Relaxed structures: Pbam Ca2SnO4(010) on Fd-3m Si(100)

5 cells of Ca2SnO4(010) on 6 of Si(100), with [102] along [01-3]; the film is strained by −1.3% and −4.5% in the plane and +3.2% along its normal. The learned potential PET-MAD placed the film on the substrate, for up to three pairs of terminations. DFT then relaxed up to 6 Å on each side of the interface, with the rest of the substrate held and the rest of the film rigid, and the same atoms of each slab alone.

The interface (40 Ca, 12 H, 80 O, 102 Si and 20 Sn atoms), relaxed in r2SCAN+rVV10:
254
Lattice="3.8403 7.6806 0 -7.6806 7.6806 0 0 0 57.6" pbc="T T F"
H -1.918 5.5 7.155
H 1.923 5.5 7.155
H -5.758 9.34 7.155
H -1.918 9.34 7.155
H 1.923 9.34 7.155
H -1.918 13.18 7.155
H -1.926 3.691 8.305
H -5.766 7.531 8.305
H -1.926 7.531 8.305
H 1.915 7.531 8.305
H -5.766 11.371 8.305
H -1.926 11.371 8.305
Si -1.92 2.223 8.529
Si -5.761 6.063 8.529
Si -1.92 6.063 8.529
Si 1.92 6.063 8.529
Si -5.761 9.904 8.529
Si -1.92 9.904 8.529
Si -0.001 1.896 9.82
Si -3.842 5.736 9.82
Si -0.001 5.736 9.82
Si -3.842 9.576 9.82
Si -0.001 9.576 9.82
Si -3.842 13.416 9.82
Si 0 3.818 11.176
Si -3.84 7.658 11.176
Si 0 7.658 11.176
Si -3.84 11.499 11.176
Si 0 11.499 11.176
Si -3.84 15.339 11.176
Si -1.921 3.842 12.532
Si 1.92 3.842 12.532
Si -5.761 7.683 12.532
Si -1.921 7.683 12.532
Si 1.92 7.683 12.532
Si -1.921 11.523 12.532
Si -1.92 1.92 13.887
Si -5.76 5.76 13.887
Si -1.92 5.76 13.887
Si 1.92 5.76 13.887
Si -5.76 9.601 13.887
Si -1.92 9.601 13.887
Si 0 1.92 15.245
Si -3.84 5.76 15.245
Si 0 5.76 15.245
Si -3.84 9.601 15.245
Si 0 9.601 15.245
Si -3.84 13.441 15.245
Si 0 0 16.603
Si -3.84 3.84 16.603
Si 0 3.84 16.603
Si -3.84 7.681 16.603
Si 0 7.681 16.603
Si -3.84 11.521 16.603
Si -1.92 3.84 17.96
Si 1.92 3.84 17.96
Si -5.76 7.681 17.96
Si -1.92 7.681 17.96
Si 1.92 7.681 17.96
Si -1.92 11.521 17.96
Si -1.92 1.92 19.318
Si -5.76 5.76 19.318
Si -1.92 5.76 19.318
Si 1.92 5.76 19.318
Si -5.76 9.601 19.318
Si -1.92 9.601 19.318
Si 0 1.92 20.676
Si -3.84 5.76 20.676
Si 0 5.76 20.676
Si -3.84 9.601 20.676
Si 0 9.601 20.676
Si -3.84 13.441 20.676
Si 0 0 22.034
Si -3.84 3.84 22.034
Si 0 3.84 22.034
Si -3.84 7.681 22.034
Si 0 7.681 22.034
Si -3.84 11.521 22.034
Si -1.92 3.84 23.391
Si 1.92 3.84 23.391
Si -5.76 7.681 23.391
Si -1.92 7.681 23.391
Si 1.92 7.681 23.391
Si -1.92 11.521 23.391
Si -1.92 1.92 24.749
Si -5.76 5.76 24.749
Si -1.92 5.76 24.749
Si 1.92 5.76 24.749
Si -5.76 9.601 24.749
Si -1.92 9.601 24.749
Si -0.006 1.855 26.091
Si 0.005 5.708 26.09
Si -3.838 5.838 26.076
Si 0.015 9.698 26.077
Si -3.834 9.591 26.161
Si -3.867 13.387 26.16
Si 0.054 7.72 27.29
Si 0.004 3.749 27.445
Si -3.787 3.975 27.435
Si -3.81 15.323 27.497
Si -3.808 7.671 27.551
Si -3.894 11.463 27.591
Si 1.874 7.664 28.73
Si -1.874 3.991 28.825
Si -1.75 7.756 28.777
Si -1.856 11.603 28.814
Si -5.751 7.51 28.912
Si -5.885 11.249 28.94
Si 1.178 9.69 29.832
Si 1.51 5.662 29.964
Si -1.165 9.719 29.988
Si -0.794 6.029 30.078
Si -5.202 5.65 30.339
Si -5.662 9.219 30.466
O -1.804 9.787 31.597
O -1.248 6.484 31.682
Ca -3.107 7.822 31.699
O -6.867 8.598 31.653
Ca -3.786 11.097 31.748
O -2.505 13.071 31.681
Ca -2.47 4.535 31.761
Ca 3.303 6.616 31.916
O -0.428 3.728 32.012
Ca -1.222 1.78 32.189
O 0.673 8.83 33.247
O -3.969 4.213 33.301
O 1.504 5.882 33.288
O -4.64 7.309 33.277
O -5.387 10.498 33.296
Sn -0.226 6.977 33.626
Sn -0.997 10.038 33.6
Sn 0.579 4.002 33.672
Sn -6.205 8.623 33.682
Sn -1.735 13.164 33.658
O -1.898 8.201 33.919
O -2.66 11.298 33.924
O -3.365 14.446 34.02
O -0.208 2.026 34.258
O -1.056 5.218 34.279
Ca -3.574 7.642 35.432
Ca -4.354 10.758 35.447
Ca -2.873 4.568 35.47
Ca 2.524 6.152 35.454
Ca 1.725 9.182 35.501
O -0.313 10.246 35.531
O 1.32 4.154 35.576
O -4.885 5.656 35.563
O 0.494 7.233 35.565
O -5.54 8.743 35.592
O -2.911 9.513 36.747
O -3.676 12.596 36.745
Ca 0.615 2.287 36.82
O -1.408 3.361 36.751
Ca -0.168 5.359 36.821
O -2.174 6.443 36.758
O 3.226 7.976 36.758
Ca -6.286 6.901 36.881
Ca -0.92 8.416 36.899
Ca -1.685 11.49 36.895
O -3.761 4.398 38.196
O 1.615 5.934 38.196
O -4.529 7.47 38.196
O 0.847 9.007 38.196
O -5.298 10.543 38.196
Sn -2.106 3.181 38.649
Sn -2.874 6.253 38.649
Sn 2.503 7.789 38.649
Sn -3.642 9.325 38.649
Sn -4.41 12.398 38.649
O -0.451 1.965 39.102
O -1.219 5.037 39.102
O -1.987 8.11 39.102
O -2.755 11.182 39.102
O -3.523 14.254 39.102
Ca 0.552 5.629 40.441
Ca -5.592 7.165 40.441
Ca -0.216 8.701 40.441
Ca -6.36 10.237 40.441
Ca -0.984 11.774 40.441
O -2.824 3.003 40.552
O -3.592 6.075 40.552
O 1.785 7.611 40.552
O -4.36 9.147 40.552
O -5.128 12.22 40.552
O -0.135 3.772 41.741
O -0.903 6.844 41.741
O -7.047 8.38 41.741
O -1.671 9.916 41.741
O -2.439 12.988 41.741
Ca -1.368 1.789 41.852
Ca -2.136 4.861 41.852
Ca -2.904 7.933 41.852
Ca -3.672 11.005 41.852
Ca -4.44 14.078 41.852
O -3.906 4.27 43.192
O 1.47 5.806 43.192
O -4.674 7.342 43.192
O 0.702 8.878 43.192
O -5.442 10.414 43.192
Sn 0.583 3.95 43.645
Sn -0.185 7.023 43.645
Sn -6.329 8.559 43.645
Sn -0.953 10.095 43.645
Sn -1.721 13.167 43.645
O -0.304 2.094 44.098
O -1.072 5.167 44.098
O -1.84 8.239 44.098
O -2.608 11.311 44.098
O -3.376 14.383 44.098
Ca -2.844 4.574 45.436
Ca 2.532 6.11 45.436
Ca -3.613 7.646 45.436
Ca 1.764 9.182 45.436
Ca -4.381 10.719 45.436
O 1.307 4.133 45.531
O -4.838 5.669 45.531
O 0.538 7.205 45.531
O -5.606 8.741 45.531
O -0.23 10.277 45.531
O -1.38 3.365 46.737
O -2.148 6.437 46.737
O 3.228 7.974 46.737
O -2.916 9.51 46.737
O -3.684 12.582 46.737
Ca 0.608 2.272 46.809
Ca -0.16 5.344 46.809
Ca -6.304 6.88 46.809
Ca -0.928 8.416 46.809
Ca -1.696 11.488 46.809
O -3.742 4.405 48.103
O 1.635 5.942 48.103
O -4.51 7.478 48.103
O 0.867 9.014 48.103
O -5.278 10.55 48.103
Sn -2.097 3.182 48.642
Sn -2.865 6.254 48.642
Sn 2.511 7.79 48.642
Sn -3.633 9.326 48.642
Sn -4.401 12.398 48.642
O -0.413 1.962 49.059
O -1.181 5.035 49.059
O -1.949 8.107 49.059
O -2.717 11.179 49.059
O -3.485 14.251 49.059
Ca 0.624 5.698 50.234
Ca -5.521 7.234 50.234
Ca -0.144 8.77 50.234
Ca -6.289 10.306 50.234
Ca -0.912 11.842 50.234
O -3.781 6.039 50.434
O 1.596 7.575 50.434
O -4.549 9.111 50.434
O 0.828 10.647 50.434
O -5.317 12.183 50.434

The strained slab of Pbam Ca2SnO4(010) alone (40 Ca, 80 O and 20 Sn atoms), relaxed in r2SCAN+rVV10:
140
Lattice="3.8403 7.6806 0 -7.6806 7.6806 0 0 0 32" pbc="T T F"
O -0.318 3.735 6.702
O -1.086 6.807 6.702
O -7.231 8.343 6.702
O -1.854 9.879 6.702
O -2.622 12.951 6.702
Ca -1.289 1.857 6.922
Ca -2.057 4.929 6.922
Ca -2.825 8.002 6.922
Ca -3.593 11.074 6.922
Ca -4.361 14.146 6.922
O -3.868 4.263 8.077
O 1.509 5.799 8.077
O -4.636 7.335 8.077
O 0.74 8.871 8.077
O -5.404 10.407 8.077
Sn 0.599 3.949 8.494
Sn -0.169 7.022 8.494
Sn -6.314 8.558 8.494
Sn -0.937 10.094 8.494
Sn -1.705 13.166 8.494
O -0.279 2.102 9.034
O -1.047 5.174 9.034
O -1.815 8.246 9.034
O -2.583 11.319 9.034
O -3.351 14.391 9.034
Ca -2.837 4.579 10.343
Ca 2.54 6.115 10.343
Ca -3.605 7.651 10.343
Ca 1.772 9.187 10.343
Ca -4.373 10.723 10.343
O 1.317 4.135 10.4
O -4.827 5.671 10.4
O 0.549 7.207 10.4
O -5.595 8.743 10.4
O -0.219 10.28 10.4
O -1.374 3.365 11.614
O -2.142 6.437 11.614
O 3.235 7.973 11.614
O -2.91 9.509 11.614
O -3.678 12.581 11.614
Ca 0.624 2.275 11.702
Ca -0.144 5.348 11.702
Ca -6.289 6.884 11.702
Ca -0.912 8.42 11.702
Ca -1.68 11.492 11.702
O -3.752 4.391 13.051
O 1.624 5.928 13.051
O -4.52 7.464 13.051
O 0.856 9 13.051
O -5.288 10.536 13.051
Sn -2.097 3.174 13.504
Sn -2.865 6.246 13.504
Sn 2.512 7.783 13.504
Sn -3.633 9.319 13.504
Sn -4.401 12.391 13.504
O -0.442 1.958 13.957
O -1.21 5.031 13.957
O -1.978 8.103 13.957
O -2.746 11.175 13.957
O -3.514 14.247 13.957
Ca 0.561 5.622 15.296
Ca -5.583 7.158 15.296
Ca -0.207 8.694 15.296
Ca -6.351 10.23 15.296
Ca -0.975 11.767 15.296
O -2.815 2.996 15.407
O -3.583 6.068 15.407
O 1.794 7.604 15.407
O -4.351 9.14 15.407
O -5.119 12.213 15.407
O -0.126 3.765 16.596
O -0.894 6.837 16.596
O -7.038 8.373 16.596
O -1.662 9.909 16.596
O -2.43 12.981 16.596
Ca -1.359 1.782 16.707
Ca -2.127 4.854 16.707
Ca -2.895 7.926 16.707
Ca -3.663 10.999 16.707
Ca -4.431 14.071 16.707
O -3.897 4.263 18.047
O 1.479 5.799 18.047
O -4.665 7.335 18.047
O 0.711 8.871 18.047
O -5.433 10.407 18.047
Sn 0.592 3.944 18.499
Sn -0.176 7.016 18.499
Sn -6.32 8.552 18.499
Sn -0.944 10.088 18.499
Sn -1.712 13.16 18.499
O -0.295 2.087 18.953
O -1.063 5.16 18.953
O -1.831 8.232 18.953
O -2.599 11.304 18.953
O -3.367 14.377 18.953
Ca -2.835 4.567 20.291
Ca 2.541 6.103 20.291
Ca -3.603 7.639 20.291
Ca 1.773 9.176 20.291
Ca -4.371 10.712 20.291
O 1.316 4.126 20.386
O -4.829 5.662 20.386
O 0.548 7.198 20.386
O -5.597 8.734 20.386
O -0.221 10.271 20.386
O -1.371 3.358 21.592
O -2.139 6.431 21.592
O 3.237 7.967 21.592
O -2.907 9.503 21.592
O -3.675 12.575 21.592
Ca 0.618 2.265 21.664
Ca -0.151 5.337 21.664
Ca -6.295 6.873 21.664
Ca -0.919 8.409 21.664
Ca -1.687 11.482 21.664
O -3.733 4.399 22.958
O 1.644 5.935 22.958
O -4.5 7.471 22.958
O 0.876 9.007 22.958
O -5.269 10.543 22.958
Sn -2.088 3.175 23.497
Sn -2.856 6.247 23.497
Sn 2.52 7.783 23.497
Sn -3.624 9.319 23.497
Sn -4.392 12.392 23.497
O -0.404 1.956 23.914
O -1.172 5.028 23.914
O -1.94 8.1 23.914
O -2.708 11.172 23.914
O -3.476 14.245 23.914
Ca 0.633 5.691 25.088
Ca -5.511 7.227 25.088
Ca -0.135 8.763 25.088
Ca -6.279 10.299 25.088
Ca -0.903 11.835 25.088
O -3.772 6.032 25.288
O 1.605 7.568 25.288
O -4.54 9.104 25.288
O 0.837 10.64 25.288
O -5.308 12.176 25.288
